Relaxed structures from a DFT study of these cases:
- an O vacancy with added NH near the interface of amorphous Al2O3 on amorphous InGaZnO4
- an O vacancy near the interface of amorphous Al2O3 on amorphous InGaZnO4

They can include metastable forms and reference structures, such as a clean host or a free molecule. Learned potentials proposed many of the starting structures, and made any amorphous part.

A periodic cell (Al52Ga20HIn20NO157Zn20, charge +1, net moment 1 μB), relaxed in r2SCAN:
271
Lattice="11 0 0 0 11 0 0 0 25.6374" pbc="T T T"
Ga 8.291 3.661 0.083
O 7.515 9.486 0.233
In 2.532 3.987 0.399
H 8.626 6.17 0.423
O 0.044 10.159 0.42
O 5.804 7.104 0.59
Zn 3.499 0.612 0.697
Zn 6.84 0.202 0.765
O 8.961 5.454 0.986
In 3.723 7.532 1.049
O 5.834 3.209 1.125
Ga 5.694 5.228 1.069
O 1.583 7.749 1.074
In 9.341 9.172 1.133
O 3.846 5.374 1.271
In 0.051 6.378 1.491
O 3.364 9.847 1.53
O 3.103 2.293 1.624
O 9.011 2.903 1.572
Zn 10.902 3.126 1.585
Zn 1.458 9.632 1.598
O 0.351 1.26 1.716
O 0.938 4.605 2.18
O 5.746 0.338 2.384
O 8.73 10.731 2.469
Ga 5.75 2.174 2.581
O 9.547 7.598 2.682
O 6.392 5.564 2.853
Ga 10.377 0.4 2.998
Zn 8.364 5.946 3.121
O 4.325 7.738 3.075
Ga 2.809 2.106 3.407
O 0.388 9.81 3.415
Zn 8.806 2.928 3.501
In 4.24 9.938 3.457
O 0.964 6.81 3.647
O 7.127 2.135 3.807
O 4.562 2.763 3.893
Zn 4.971 4.765 3.997
Ga 1.328 4.943 3.998
O 2.885 0.432 4.101
Ga 10.693 8.142 4.053
O 9.326 4.61 4.239
Zn 2.83 7.199 4.198
In 7.358 10.975 4.158
O 10.075 1.522 4.442
O 1.607 3.08 4.351
In 5.995 7.393 4.364
O 5.985 9.454 4.472
O 3.174 5.283 4.557
Zn 1.581 10.288 4.975
O 7.883 6.911 5.054
O 2.911 8.889 5.085
Ga 5.673 2.472 5.511
O 6.153 4.275 5.541
O 8.757 10.068 5.466
Zn 0.094 2.997 5.645
O 10.659 8.198 5.847
O 6.569 0.951 5.946
O 0.826 4.979 5.883
In 8.279 4.976 6.003
O 5.006 6.871 6.15
In 9.736 0.601 6.441
In 2.763 4.103 6.39
O 4.094 2.369 6.58
In 8.651 8.274 6.652
O 0.805 10.804 6.692
Zn 0.268 6.57 6.785
In 3.807 8.344 6.923
O 9.646 2.7 6.961
Zn 2.677 0.981 7.11
O 1.438 2.587 7.163
O 4.096 10.444 7.291
Zn 5.622 5.442 7.39
O 9.388 6.317 7.4
O 1.722 7.722 7.608
In 6.309 10.857 7.663
O 7.385 4.464 7.819
O 7.005 8.851 7.813
Ga 0.773 9.335 7.851
O 3.972 4.548 8.026
O 8.414 0.443 8.105
In 8.051 2.57 8.496
Ga 4.38 2.75 8.547
O 6.041 1.9 8.632
O 10.081 9.063 8.601
In 0.227 3.082 8.819
Zn 8.502 5.533 9.047
O 4.15 8.371 9.034
O 3.278 1.215 9.114
Ga 3.829 10.267 9.201
O 5.899 6.152 9.275
O 1.905 9.807 9.32
O 10.913 1.139 9.516
O 9.404 3.813 9.624
Zn 2.24 7.661 9.588
In 6.257 8.185 9.667
O 5.648 10.428 9.799
In 9.33 10.923 9.947
O 1.715 3.913 9.983
Zn 1.597 0.537 10.14
Ga 9.976 7.912 10.125
O 8.306 7.087 10.223
Ga 4.682 5.304 10.349
O 4.544 3.436 10.369
O 0.485 6.942 10.357
Zn 6.076 1.293 10.55
O 8.037 1.494 10.566
O 3.192 6.441 10.759
Ga 2.886 3.003 11.174
O 9.77 9.388 11.283
In 1.253 5.36 11.572
O 2.168 1.411 11.714
In 9.163 2.831 11.696
O 3.369 9.377 11.832
O 5.885 8.507 11.942
O 5.435 5.943 12.017
Zn 7.522 6.274 11.959
Ga 4.218 7.526 11.98
O 10.941 3.712 12.136
O 5.214 1.239 12.244
O 8.127 4.529 12.388
Zn 4.994 10.344 12.386
O 2.862 4.247 12.501
O 10.14 1.131 12.788
Ga 0.962 1.298 13.09
Ga 9.803 8.922 13.074
O 8.301 7.745 13.187
Ga 2.282 9.132 13.329
Zn 4.359 4.9 13.433
O 0.555 8.259 13.403
O 3.261 7.356 13.512
Ga 5.935 2.046 13.695
O 0.643 5.574 13.656
O 7.794 2.193 13.783
Ga 6.697 8.44 13.753
Al 0.001 3.982 13.884
O 1.51 10.762 13.935
O 5.881 3.85 14.015
Al 7.766 4.066 14.054
O 6.257 10.194 14.053
O 1.019 2.625 14.341
Al 0.68 6.964 14.639
O 9.492 9.922 14.56
In 9.307 1.052 14.788
O 9.487 3.864 14.83
O 7.478 5.577 15.033
O 3.102 9.233 15.11
O 5.752 7.611 15.21
O 4.147 5.693 15.347
Al 3.664 7.51 15.323
O 5.332 1.447 15.381
O 10.226 7.218 15.582
Al 1.934 10.431 15.674
Al 6.2 10.925 15.662
Al 5.846 5.672 15.83
O 1.994 6.76 15.754
O 3.075 3.392 15.862
Al 8.674 6.462 16.039
Al 9.836 8.958 16.016
Al 1.392 2.52 16.112
Al 2.499 5.049 16.12
O 7.845 0.269 16.231
O 2.232 0.993 16.326
O 10.536 1.87 16.406
Al 4.601 2.742 16.429
O 0.709 4.252 16.424
O 8.212 8.22 16.352
O 0.449 9.661 16.398
Al 9.851 3.562 16.681
O 5.76 4.081 16.786
O 5.549 9.753 16.793
Al 6.531 8.213 16.918
O 8.09 2.766 17.209
O 8.935 5.12 17.193
O 3.992 7.678 17.279
O 6.659 6.385 17.366
Al 7.31 4.277 17.614
O 2.72 10.146 17.712
Al 7.93 1.12 17.781
Al 4.206 9.323 17.841
O 4.288 1.891 17.933
O 2.615 5.218 17.887
O 1.531 2.515 18.141
Al 0.976 9.558 18.113
Al 2.628 1.02 18.171
Al 2.779 6.887 18.325
Al 1.142 4.308 18.486
O 1.384 7.91 18.547
O 10.271 3.458 18.564
O 10.208 9.063 18.622
O 6.506 0.512 18.667
O 6.798 8.498 18.702
O 9.345 0.797 18.79
Al 10.904 1.783 18.772
O 0.864 0.173 18.902
O 0.103 5.706 18.908
Al 7.238 6.782 19.116
O 7.499 4.675 19.33
Al 9.461 4.999 19.278
Al 10.708 7.401 19.274
O 8.956 6.791 19.379
Al 5.103 1.451 19.46
O 4.607 9.334 19.622
Al 9.532 10.288 19.7
Al 6.429 9.952 19.779
O 3.378 0.805 19.914
O 3.516 6.762 19.933
O 1.869 4.256 20.29
O 5.994 6.362 20.312
O 5.974 2.774 20.401
O 8.027 10.183 20.528
O 0.449 1.877 20.568
Al 6.165 4.603 20.728
Al 4.912 7.744 20.705
Al 0.994 0.153 20.78
O 2.064 9.695 20.834
O 5.615 0.308 20.932
Al 2.994 5.446 20.973
O 0.152 7.426 20.992
Al 3.761 10.361 20.998
O 9.757 4.688 21.058
O 10.467 10.324 21.158
Al 1.347 3.039 21.467
O 6.275 8.732 21.454
O 4.402 4.527 21.565
Al 6.539 1.669 21.727
Al 1.707 8.127 21.745
Al 0.159 5.753 21.791
O 3.711 8.341 21.957
O 1.961 6.303 22.122
Al 7.655 9.557 22.119
O 8.235 2.162 22.218
O 7.221 4.734 22.24
Al 8.803 3.893 22.321
O 2.722 2.409 22.452
O 1.086 0.309 22.598
O 0.615 4.081 22.646
O 3.884 10.914 22.817
Al 4.154 3.347 22.861
Al 10.721 10.141 22.95
O 9.112 9.082 23.015
O 7.096 0.024 23.123
O 5.611 2.34 23.098
O 10.229 6.079 23.291
O 0.822 8.642 23.343
Al 2.495 0.868 23.351
O 5.215 6.435 23.383
Al 4.279 7.844 23.529
Al 6.708 5.698 23.638
Al 8.425 1.22 23.749
Al 9.432 7.528 23.793
Al 5.367 10.79 23.77
O 10.002 0.543 24.145
O 9.288 3.8 24.096
Al 0.014 4.436 24.245
O 7.73 7.082 24.205
O 5.42 9.074 24.221
O 4.066 3.489 24.625
O 3.013 7.712 24.679
Al 1.236 7.533 24.828
O 2.063 0.747 25.019
Al 5.687 2.621 24.992
O 6.71 4.574 25.048
O 7.506 1.913 25.115
Al 6.633 8.169 25.149
O 5.184 0.796 25.234
O 1.049 5.626 25.171
O 0.585 3.008 25.321
N 10.283 7.735 25.434
Al 0.347 0.919 25.514

A periodic cell (Al52Ga20HIn20NO157Zn20, charge +1, net moment 1 μB), relaxed in r2SCAN:
271
Lattice="11 0 0 0 11 0 0 0 25.6374" pbc="T T T"
Ga 8.281 3.586 0.174
O 7.549 9.437 0.229
O 0.442 9.878 0.275
In 2.621 3.911 0.49
H 8.477 6.048 0.466
Zn 6.824 0.14 0.689
Zn 3.563 0.481 0.677
O 5.761 7.119 0.708
O 8.817 5.338 1.033
Ga 5.732 5.209 1.124
In 0.006 6.132 1.063
In 9.423 9.009 1.061
O 5.853 3.152 1.168
In 3.68 7.461 1.195
O 3.882 5.323 1.362
O 3.059 2.164 1.622
O 9.098 2.79 1.609
Zn 0.018 2.854 1.615
O 3.417 9.732 1.586
O 0.371 0.939 1.738
O 1.561 7.536 1.695
Zn 1.547 9.598 1.889
O 0.838 4.506 2.188
O 5.725 0.25 2.297
O 8.858 10.469 2.536
Ga 5.836 2.053 2.585
O 9.674 7.412 2.619
O 6.46 5.496 2.897
Ga 10.411 0.256 3.135
Zn 8.473 5.832 3.128
O 4.419 7.674 3.173
Ga 2.887 1.988 3.43
Zn 8.868 2.822 3.523
O 0.453 9.694 3.523
In 4.367 9.866 3.496
O 1.208 6.764 3.739
O 7.212 1.958 3.798
O 4.639 2.636 3.897
Ga 1.396 4.846 3.932
Zn 5.068 4.651 4.019
Ga 10.778 7.96 3.989
O 2.934 0.307 4.101
O 1.645 2.973 4.31
O 9.362 4.489 4.292
In 7.535 10.887 4.284
Zn 3.043 7.076 4.417
In 6.124 7.325 4.375
O 10.095 1.416 4.525
O 3.253 5.13 4.54
O 6.135 9.395 4.472
Zn 1.668 10.145 5.045
O 7.984 6.843 5.095
O 3.057 8.829 5.176
Ga 5.711 2.356 5.551
Zn 0.099 2.901 5.605
O 6.222 4.146 5.564
O 8.871 10.066 5.685
O 0.864 4.898 5.812
O 10.725 8.053 5.78
O 6.66 0.887 6.025
In 8.333 4.904 6.038
O 5.046 6.776 6.129
In 2.784 3.998 6.347
O 4.107 2.27 6.566
In 8.769 8.202 6.723
O 0.922 10.713 6.748
In 9.852 0.522 6.766
Zn 0.347 6.481 6.776
O 9.685 2.651 7.04
In 3.957 8.288 7.004
Zn 2.723 0.88 7.116
O 1.454 2.519 7.142
Zn 5.65 5.362 7.4
O 9.477 6.21 7.421
O 4.203 10.377 7.375
O 1.822 7.615 7.615
O 7.024 8.769 7.812
In 6.406 10.809 7.763
O 7.417 4.443 7.858
Ga 0.863 9.217 7.875
O 3.976 4.477 7.993
O 8.441 0.406 8.377
Ga 4.367 2.701 8.536
O 10.152 8.893 8.489
O 6.033 1.885 8.636
In 8.051 2.559 8.558
In 0.237 3.08 8.776
O 3.297 1.167 9.1
Zn 8.549 5.529 9.066
O 4.213 8.306 9.115
O 10.915 1.07 9.338
O 5.909 6.099 9.284
O 1.951 9.734 9.347
Ga 3.874 10.198 9.277
Zn 2.251 7.566 9.599
O 9.457 3.835 9.663
In 6.324 8.135 9.685
O 5.677 10.411 9.9
Zn 1.602 0.527 10.016
O 1.66 3.927 10.01
Ga 9.988 7.943 10.103
O 8.316 7.092 10.233
In 9.367 0.197 10.401
O 4.511 3.408 10.378
Ga 4.693 5.274 10.359
O 0.475 6.942 10.401
Zn 6.001 1.367 10.56
O 7.932 1.722 10.657
O 3.187 6.373 10.785
Ga 2.846 3.022 11.179
O 9.742 9.373 11.296
O 2.124 1.407 11.613
In 1.19 5.345 11.624
In 9.151 3.029 11.721
O 3.416 9.353 11.776
O 5.42 5.912 12.034
Zn 7.503 6.371 11.991
Ga 4.228 7.498 11.967
O 5.924 8.449 11.981
O 5.172 1.229 12.26
O 10.976 3.655 12.303
Zn 5.052 10.318 12.317
O 10.068 1.007 12.45
O 8.118 4.652 12.453
O 2.8 4.201 12.569
Ga 0.864 1.277 12.916
Ga 9.806 8.962 13.115
O 8.316 7.788 13.258
Ga 2.291 9.129 13.255
Zn 4.34 4.869 13.43
O 0.545 8.295 13.402
O 3.238 7.377 13.487
O 0.537 5.637 13.645
Ga 5.953 2.026 13.674
O 7.82 2.208 13.738
Ga 6.698 8.465 13.799
O 1.503 10.772 13.792
O 5.875 3.828 14.012
Al 0.041 4.011 14.101
Al 7.724 4.104 14.08
O 6.269 10.223 14.052
O 0.756 2.374 14.353
Al 0.635 7.018 14.646
O 9.523 9.999 14.605
In 9.322 1.108 14.774
O 9.398 3.835 14.868
O 7.438 5.625 15.05
O 3.104 9.28 15.057
O 5.711 7.644 15.227
O 4.111 5.724 15.319
Al 3.628 7.55 15.301
O 5.328 1.473 15.364
Al 1.916 10.49 15.522
O 10.212 7.291 15.636
O 1.97 6.804 15.732
Al 6.184 10.952 15.66
O 3.047 3.407 15.76
Al 5.801 5.75 15.833
O 0.67 4.269 15.998
Al 2.448 5.068 16.048
Al 8.645 6.534 16.03
Al 1.38 2.521 16.059
Al 9.832 9.031 16.123
O 7.823 0.351 16.212
O 2.233 1.003 16.272
O 8.164 8.285 16.329
O 0.505 9.709 16.319
Al 4.588 2.797 16.362
O 10.488 1.892 16.524
Al 9.763 3.594 16.681
O 5.715 4.149 16.762
O 5.53 9.784 16.795
Al 6.505 8.253 16.933
O 8.906 5.188 17.193
O 8.034 2.857 17.258
O 3.95 7.7 17.287
O 6.617 6.431 17.381
Al 7.243 4.385 17.619
O 2.766 10.216 17.745
Al 7.879 1.19 17.763
O 2.507 5.228 17.827
O 4.286 1.977 17.883
Al 4.203 9.337 17.862
O 1.533 2.604 18.021
Al 1.028 9.627 18.02
Al 2.64 1.082 18.106
Al 2.719 6.898 18.31
O 10.151 9.123 18.419
O 10.311 3.547 18.482
O 1.36 7.985 18.515
O 6.467 0.568 18.642
Al 10.862 1.808 18.595
Al 1.148 4.321 18.631
O 6.735 8.546 18.716
O 0.85 0.226 18.794
O 9.29 0.839 18.756
O 0.112 5.771 18.869
Al 9.443 5.081 19.203
Al 7.192 6.831 19.15
Al 10.689 7.47 19.209
O 7.438 4.811 19.329
O 8.937 6.879 19.316
Al 5.106 1.571 19.426
Al 9.467 10.3 19.592
O 4.565 9.389 19.666
Al 6.381 10.02 19.788
O 3.362 0.953 19.866
O 3.424 6.788 19.947
O 1.873 4.252 20.326
O 0.439 1.933 20.404
O 5.957 2.887 20.393
O 5.939 6.46 20.377
O 8 10.145 20.497
Al 0.964 0.22 20.672
Al 6.147 4.695 20.779
Al 4.814 7.807 20.788
O 2.094 9.792 20.811
O 5.614 0.428 20.897
O 9.74 4.704 20.922
O 0.121 7.515 20.93
Al 3.755 10.546 20.915
Al 2.926 5.494 21.046
O 10.45 10.356 21.015
Al 1.272 3.009 21.456
O 6.153 8.834 21.53
O 4.367 4.618 21.643
Al 6.563 1.792 21.727
Al 1.675 8.18 21.691
Al 0.02 5.817 21.76
O 1.783 6.282 22.135
O 3.568 8.192 22.078
Al 7.623 9.564 22.115
O 8.234 2.282 22.271
O 7.173 4.842 22.303
Al 8.895 4.2 22.431
O 0.986 0.497 22.493
O 2.683 2.473 22.475
O 0.389 3.961 22.614
O 3.869 10.935 22.723
Al 10.609 10.233 22.796
Al 4.13 3.385 22.9
O 9.081 9.023 22.946
O 9.76 5.995 23.006
O 7.085 0.031 23.116
O 5.599 2.397 23.094
O 0.81 8.911 23.174
Al 2.463 0.867 23.276
Al 8.438 1.268 23.749
Al 6.552 5.719 23.724
O 4.996 6.42 23.705
Al 4.034 7.841 23.725
Al 5.339 10.765 23.713
Al 9.289 7.448 23.802
O 9.95 0.387 24.151
O 9.302 3.712 24.217
Al 0.091 3.867 24.314
O 7.578 7.107 24.251
O 5.263 9.08 24.311
O 4.065 3.451 24.669
O 2.176 0.542 24.939
O 2.701 7.933 24.917
Al 0.974 8.466 24.864
Al 5.694 2.605 25.003
O 6.673 4.542 25.089
O 5.183 0.777 25.178
O 7.498 1.875 25.15
O 1.064 5.035 25.202
Al 6.521 8.184 25.21
O 0.511 2.493 25.316
N 10.332 7.616 25.321
Al 0.464 0.693 25.504

A periodic cell (Al52Ga20HIn20NO157Zn20), relaxed in r2SCAN:
271
Lattice="11 0 0 0 11 0 0 0 25.6374" pbc="T T T"
O 7.585 9.523 0.152
O 0.263 9.863 0.186
Ga 8.117 3.704 0.33
In 2.714 4.028 0.519
Zn 6.876 0.24 0.618
Zn 3.551 0.616 0.641
O 5.785 7.28 0.638
In 3.704 7.577 1.032
In 9.379 9 1.035
Ga 5.981 5.434 1.149
O 7.989 5.386 1.126
O 5.982 3.255 1.167
O 1.543 7.812 1.154
O 4.017 5.441 1.273
In 0.315 6.225 1.511
O 3.393 9.886 1.546
Zn 0.141 2.842 1.584
O 9.239 2.933 1.599
O 0.41 0.893 1.709
O 3.075 2.251 1.657
Zn 1.505 9.751 1.79
O 5.864 0.308 2.344
O 1.02 4.406 2.303
O 8.842 10.492 2.488
Ga 5.903 2.144 2.576
O 9.71 7.386 2.566
Zn 8.375 5.776 3.009
Ga 10.397 0.242 3.096
O 6.296 5.672 3.079
O 4.309 7.77 3.079
In 4.313 9.913 3.443
Ga 2.907 2.032 3.462
Zn 8.96 2.885 3.504
O 0.44 9.679 3.492
O 1.066 6.682 3.668
O 7.283 2.062 3.79
O 4.667 2.666 3.896
Ga 10.74 7.967 4.021
O 2.919 0.345 4.124
Zn 4.976 4.694 4.065
Ga 1.38 4.834 4.091
In 7.419 10.916 4.134
Zn 2.906 7.138 4.235
O 9.354 4.588 4.275
In 6.032 7.373 4.386
O 10.169 1.446 4.472
O 1.731 2.976 4.476
O 6.027 9.433 4.496
O 3.205 5.216 4.642
Zn 1.633 10.181 5.034
O 7.94 6.929 5.102
O 2.959 8.81 5.158
O 8.803 10.048 5.494
Ga 5.706 2.407 5.561
O 6.183 4.194 5.598
Zn 0.164 2.893 5.708
O 10.691 8.098 5.809
O 6.616 0.895 5.946
O 0.845 4.889 5.952
In 8.29 4.999 6.001
O 5.055 6.819 6.183
In 9.775 0.538 6.509
In 2.797 4.033 6.453
O 4.129 2.307 6.616
In 8.701 8.242 6.664
O 0.845 10.742 6.727
Zn 0.296 6.513 6.816
O 9.715 2.619 7.022
In 3.856 8.28 6.971
Zn 2.727 0.907 7.14
O 1.495 2.512 7.237
O 4.142 10.387 7.335
Zn 5.664 5.383 7.409
O 9.431 6.286 7.446
O 1.746 7.663 7.642
In 6.346 10.813 7.675
O 7.444 4.435 7.834
O 7.04 8.812 7.824
Ga 0.812 9.282 7.891
O 4.013 4.494 8.077
O 8.43 0.405 8.162
In 8.082 2.546 8.521
O 6.07 1.87 8.647
Ga 4.405 2.695 8.594
O 10.107 9.022 8.596
In 0.242 3.037 8.844
O 3.325 1.154 9.146
Zn 8.546 5.503 9.072
O 4.188 8.318 9.08
Ga 3.873 10.208 9.249
O 5.926 6.106 9.291
O 1.94 9.752 9.348
O 10.942 1.084 9.52
Zn 2.242 7.605 9.611
O 9.441 3.791 9.663
In 6.303 8.142 9.675
O 5.696 10.388 9.826
O 1.706 3.892 10.02
In 9.336 10.939 10.028
Zn 1.634 0.497 10.129
Ga 9.981 7.895 10.127
O 8.312 7.069 10.239
Ga 4.684 5.273 10.343
O 4.543 3.403 10.413
O 0.477 6.912 10.377
Zn 6.1 1.261 10.564
O 8.045 1.518 10.591
O 3.191 6.391 10.771
Ga 2.881 2.994 11.216
O 9.758 9.362 11.292
In 1.203 5.319 11.603
O 2.169 1.387 11.703
In 9.178 2.846 11.74
O 3.382 9.362 11.803
O 5.427 5.923 12.023
Zn 7.516 6.283 11.977
Ga 4.221 7.501 11.967
O 5.894 8.476 11.956
O 5.196 1.217 12.235
O 10.956 3.667 12.254
O 8.106 4.535 12.38
Zn 5 10.32 12.38
O 2.827 4.223 12.553
O 10.104 1.045 12.73
Ga 0.922 1.258 13.033
Ga 9.796 8.943 13.098
O 8.303 7.753 13.21
Ga 2.288 9.125 13.306
Zn 4.347 4.89 13.43
O 0.545 8.282 13.397
O 3.247 7.364 13.494
O 0.574 5.619 13.629
Ga 5.92 2.031 13.677
O 7.778 2.178 13.737
Ga 6.692 8.441 13.762
O 1.527 10.75 13.901
O 5.867 3.834 14.009
Al 0.061 3.996 14.047
Al 7.74 4.06 14.04
O 6.25 10.196 14.048
O 0.975 2.505 14.329
Al 0.646 6.993 14.633
O 9.487 9.941 14.587
In 9.305 1.071 14.769
O 9.429 3.801 14.817
O 7.46 5.589 15.008
O 3.123 9.245 15.09
O 5.73 7.612 15.203
O 4.122 5.705 15.328
Al 3.643 7.516 15.31
O 5.311 1.453 15.367
O 10.207 7.25 15.597
Al 1.952 10.447 15.643
O 1.973 6.786 15.73
Al 6.179 10.933 15.655
O 3.067 3.412 15.818
Al 5.824 5.697 15.807
Al 8.642 6.499 16.017
Al 1.403 2.53 16.071
O 0.661 4.275 16.062
Al 2.447 5.06 16.072
Al 9.828 8.986 16.061
O 7.823 0.311 16.2
O 2.246 1.011 16.3
O 8.179 8.252 16.329
Al 4.59 2.768 16.401
O 0.468 9.678 16.358
O 10.529 1.88 16.459
Al 9.815 3.584 16.643
O 5.74 4.109 16.758
O 5.521 9.752 16.771
Al 6.508 8.224 16.909
O 8.068 2.812 17.201
O 8.921 5.154 17.161
O 6.646 6.397 17.342
O 3.952 7.665 17.277
Al 7.283 4.328 17.592
Al 7.885 1.161 17.75
O 2.717 10.171 17.679
O 2.514 5.219 17.847
Al 4.177 9.316 17.819
O 4.281 1.95 17.919
Al 2.624 1.066 18.137
O 1.53 2.598 18.055
Al 0.978 9.598 18.072
Al 2.721 6.885 18.323
O 10.302 3.523 18.476
O 1.361 7.959 18.544
O 10.167 9.102 18.526
O 6.466 0.539 18.607
Al 10.869 1.804 18.621
Al 1.138 4.322 18.626
O 9.307 0.827 18.733
O 6.75 8.512 18.683
O 0.854 0.227 18.812
O 0.097 5.761 18.845
Al 7.197 6.798 19.118
Al 9.45 5.047 19.209
Al 10.681 7.444 19.25
O 7.475 4.737 19.301
O 8.931 6.835 19.335
Al 5.103 1.508 19.454
O 4.541 9.345 19.596
Al 9.462 10.313 19.627
Al 6.365 9.977 19.751
O 3.325 0.88 19.871
O 3.432 6.754 19.943
O 5.917 6.383 20.281
O 0.42 1.941 20.441
O 5.992 2.797 20.417
O 1.823 4.289 20.352
O 7.972 10.203 20.475
Al 0.953 0.225 20.7
Al 6.15 4.62 20.724
Al 4.836 7.768 20.708
O 5.558 0.346 20.849
O 2.025 9.771 20.812
O 9.814 4.676 20.93
Al 3.732 10.448 20.933
O 0.105 7.473 20.976
Al 2.94 5.489 21.06
O 10.425 10.384 21.056
O 6.201 8.768 21.414
Al 1.249 3.035 21.482
O 4.364 4.559 21.601
Al 1.642 8.194 21.746
Al 6.605 1.661 21.788
Al 0.071 5.786 21.803
O 3.606 8.331 21.952
Al 7.558 9.645 22.095
O 7.188 4.892 22.198
O 1.836 6.319 22.166
O 8.259 2.373 22.256
O 2.658 2.451 22.449
Al 8.86 4.24 22.381
O 0.978 0.468 22.52
O 0.477 4.033 22.7
O 3.842 10.954 22.734
Al 10.588 10.251 22.844
Al 4.116 3.34 22.864
O 9.032 9.116 22.938
O 6.969 0.119 22.969
O 9.748 5.965 23.023
O 5.572 2.356 23.077
Al 2.446 0.867 23.288
O 0.728 8.848 23.259
O 4.988 6.494 23.498
Al 6.512 5.747 23.609
Al 4.136 7.971 23.576
Al 9.23 7.502 23.652
Al 5.331 10.897 23.706
Al 8.737 1.774 23.871
O 7.533 7.162 24.085
O 9.988 0.532 24.16
O 9.305 3.595 24.219
O 5.351 9.176 24.206
Al 0.095 3.938 24.393
O 4 3.422 24.635
O 2.833 8.041 24.722
O 6.546 4.461 24.831
O 2.143 0.509 24.947
Al 5.718 2.731 24.958
Al 1.053 8.358 24.994
Al 6.583 8.268 25.11
O 5.198 0.865 25.208
O 7.533 1.938 25.186
O 0.578 2.523 25.302
N 10.185 7.537 25.287
O 0.945 5.126 25.395
Al 0.424 0.696 25.451
H 9.805 6.599 25.46
